Relaxed structures: Pm-3m AuZn(110) on P42/mnm MgH2(110)

4 cells of AuZn(110) on 3 of MgH2(110), with [001] along [1-10]; the film is strained by +0.9% and +0.6% in the plane and −0.5% along its normal. The learned potential PET-MAD placed the film on the substrate, for up to three pairs of terminations. DFT then relaxed up to 6 Å on each side of the interface, with the rest of the substrate held and the rest of the film rigid, and the same atoms of each slab alone.

The interface (24 Au, 72 H, 36 Mg and 24 Zn atoms), relaxed in r2SCAN+rVV10:
156
Lattice="0 6.3181 0 -8.9631 0 0 0 0 44.8" pbc="T T F"
H -8.951 6.309 6.898
H -5.964 6.309 6.898
H -2.976 6.309 6.898
Mg -7.459 6.31 7.994
Mg -4.472 6.31 7.994
Mg -1.484 6.31 7.994
H -7.466 1.965 8.129
H -4.478 1.965 8.129
H -1.49 1.965 8.129
H -7.466 4.335 8.108
H -4.478 4.335 8.108
H -1.491 4.335 8.108
Mg -8.959 3.152 8.356
Mg -5.971 3.152 8.356
Mg -2.983 3.152 8.356
H -5.975 6.309 9.412
H -2.987 6.309 9.412
H 0.001 6.309 9.412
H -8.962 3.158 10.198
H -5.974 3.158 10.198
H -2.986 3.158 10.198
Mg -8.961 6.312 11.327
Mg -5.973 6.312 11.327
Mg -2.986 6.312 11.327
H -7.468 1.239 11.395
H -4.481 1.239 11.395
H -1.493 1.239 11.395
Mg -7.469 3.153 11.434
Mg -4.482 3.153 11.434
Mg -1.494 3.153 11.434
H -7.468 5.068 11.401
H -4.481 5.068 11.401
H -1.493 5.068 11.401
H -5.975 3.159 12.611
H -2.988 3.159 12.611
H 0 3.159 12.611
H -5.975 0 13.303
H -2.988 0 13.303
H 0 0 13.303
Mg -7.469 0 14.537
Mg -4.482 0 14.537
Mg -1.494 0 14.537
H -7.469 1.926 14.537
H -4.482 1.926 14.537
H -1.494 1.926 14.537
Mg -5.975 3.159 14.537
Mg -2.988 3.159 14.537
Mg 0 3.159 14.537
H -7.469 4.392 14.537
H -4.482 4.392 14.537
H -1.494 4.392 14.537
H -5.975 0 15.77
H -2.988 0 15.77
H 0 0 15.77
H -5.975 3.159 16.462
H -2.988 3.159 16.462
H 0 3.159 16.462
Mg -5.975 0 17.696
Mg -2.988 0 17.696
Mg 0 0 17.696
H -7.469 1.233 17.696
H -4.482 1.233 17.696
H -1.494 1.233 17.696
Mg -7.469 3.159 17.696
Mg -4.482 3.159 17.696
Mg -1.494 3.159 17.696
H -7.469 5.085 17.696
H -4.482 5.085 17.696
H -1.494 5.085 17.696
H -5.975 3.159 18.929
H -2.988 3.159 18.929
H 0 3.159 18.929
H -5.975 0 19.621
H -2.988 0 19.621
H 0 0 19.621
H -1.493 1.927 20.845
Mg -5.975 3.161 20.831
Mg -2.986 3.154 20.833
Mg -0.001 3.154 20.833
Mg -7.474 0.001 20.881
Mg -4.476 0.001 20.881
Mg -1.493 0 20.877
H -7.468 1.927 20.853
H -4.482 1.927 20.853
H -7.476 4.391 20.863
H -4.473 4.391 20.863
H -1.493 4.389 20.866
H -2.966 0.022 22.128
H -0.02 0.022 22.129
H -5.975 6.313 22.079
H -5.974 3.157 22.748
H -2.976 3.125 22.762
H -0.01 3.125 22.762
H -4.45 5.082 23.85
H -7.411 1.243 23.93
H -4.537 1.244 23.928
Mg -1.493 3.135 23.946
Mg -7.45 3.171 23.949
Mg -4.498 3.171 23.949
H -7.497 5.082 23.852
Mg -5.973 6.265 24.009
Mg -8.935 0 24.101
Mg -3.013 0 24.099
H -1.493 1.214 24.118
H -1.493 5.055 24.066
H -8.907 3.065 25.232
H -3.042 3.068 25.234
H -5.974 3.627 25.188
Zn -5.976 4.416 26.734
Au -8.154 6.01 26.828
Au -3.803 6.016 26.824
Zn -5.98 1.137 26.944
Au -8.447 2.787 26.914
Au -3.5 2.782 26.916
Zn -1.493 0.975 27.007
Zn -1.497 4.643 27.119
Au -5.957 2.876 28.888
Zn -8.224 4.401 29.049
Zn -3.701 4.411 29.045
Zn -3.773 1.245 29.094
Zn -8.152 1.253 29.091
Au -1.484 2.766 29.104
Au -5.965 5.914 29.192
Au -1.474 6.014 29.392
Zn -5.955 1.33 31.247
Au -8.199 2.818 31.282
Au -3.715 2.824 31.278
Zn -5.959 4.289 31.299
Au -8.129 5.957 31.306
Au -3.782 5.955 31.305
Zn -1.48 1.308 31.399
Zn -1.474 4.328 31.366
Zn -8.155 1.232 33.499
Zn -3.673 1.232 33.499
Au -5.914 2.811 33.499
Au -1.432 2.811 33.499
Zn -8.155 4.391 33.499
Zn -3.673 4.391 33.499
Au -5.914 5.971 33.499
Au -1.432 5.971 33.499
Zn -5.916 1.232 35.699
Zn -1.434 1.232 35.699
Au -8.156 2.812 35.666
Au -3.675 2.812 35.666
Zn -5.916 4.391 35.699
Zn -1.434 4.391 35.699
Au -8.156 5.971 35.666
Au -3.675 5.971 35.666
Zn -8.159 1.23 37.945
Zn -3.678 1.23 37.945
Au -5.918 2.809 37.863
Au -1.437 2.809 37.863
Zn -8.159 4.389 37.945
Zn -3.678 4.389 37.945
Au -5.918 5.968 37.863
Au -1.437 5.968 37.863

The strained slab of Pm-3m AuZn(110) alone (24 Au and 24 Zn atoms), relaxed in r2SCAN+rVV10:
48
Lattice="0 6.3181 0 -8.9631 0 0 0 0 25.6" pbc="T T F"
Zn -5.902 1.246 7.274
Zn -1.425 1.251 7.274
Au -8.146 2.825 7.333
Au -3.665 2.833 7.335
Zn -5.907 4.409 7.274
Zn -1.421 4.403 7.273
Au -8.147 5.988 7.336
Au -3.662 5.983 7.334
Zn -3.666 1.247 9.476
Zn -8.148 1.25 9.481
Au -5.905 2.826 9.534
Au -1.426 2.828 9.539
Zn -8.148 4.405 9.478
Zn -3.666 4.408 9.483
Au -5.908 5.986 9.536
Au -1.423 5.986 9.533
Zn -1.418 1.246 11.721
Zn -5.903 1.25 11.72
Au -8.144 2.829 11.695
Au -3.659 2.824 11.693
Zn -5.9 4.405 11.72
Zn -1.422 4.41 11.721
Au -8.14 5.986 11.693
Au -3.663 5.988 11.693
Zn -8.138 1.249 13.891
Zn -3.656 1.249 13.891
Au -5.897 2.829 13.891
Au -1.415 2.829 13.891
Zn -8.138 4.408 13.891
Zn -3.656 4.408 13.891
Au -5.897 5.988 13.891
Au -1.415 5.988 13.891
Zn -5.899 1.249 16.09
Zn -1.417 1.249 16.09
Au -8.139 2.829 16.057
Au -3.658 2.829 16.057
Zn -5.899 4.408 16.09
Zn -1.417 4.408 16.09
Au -8.139 5.988 16.057
Au -3.658 5.988 16.057
Zn -8.142 1.247 18.337
Zn -3.661 1.247 18.337
Au -5.901 2.827 18.255
Au -1.42 2.827 18.255
Zn -8.142 4.406 18.337
Zn -3.661 4.406 18.337
Au -5.901 5.986 18.255
Au -1.42 5.986 18.255
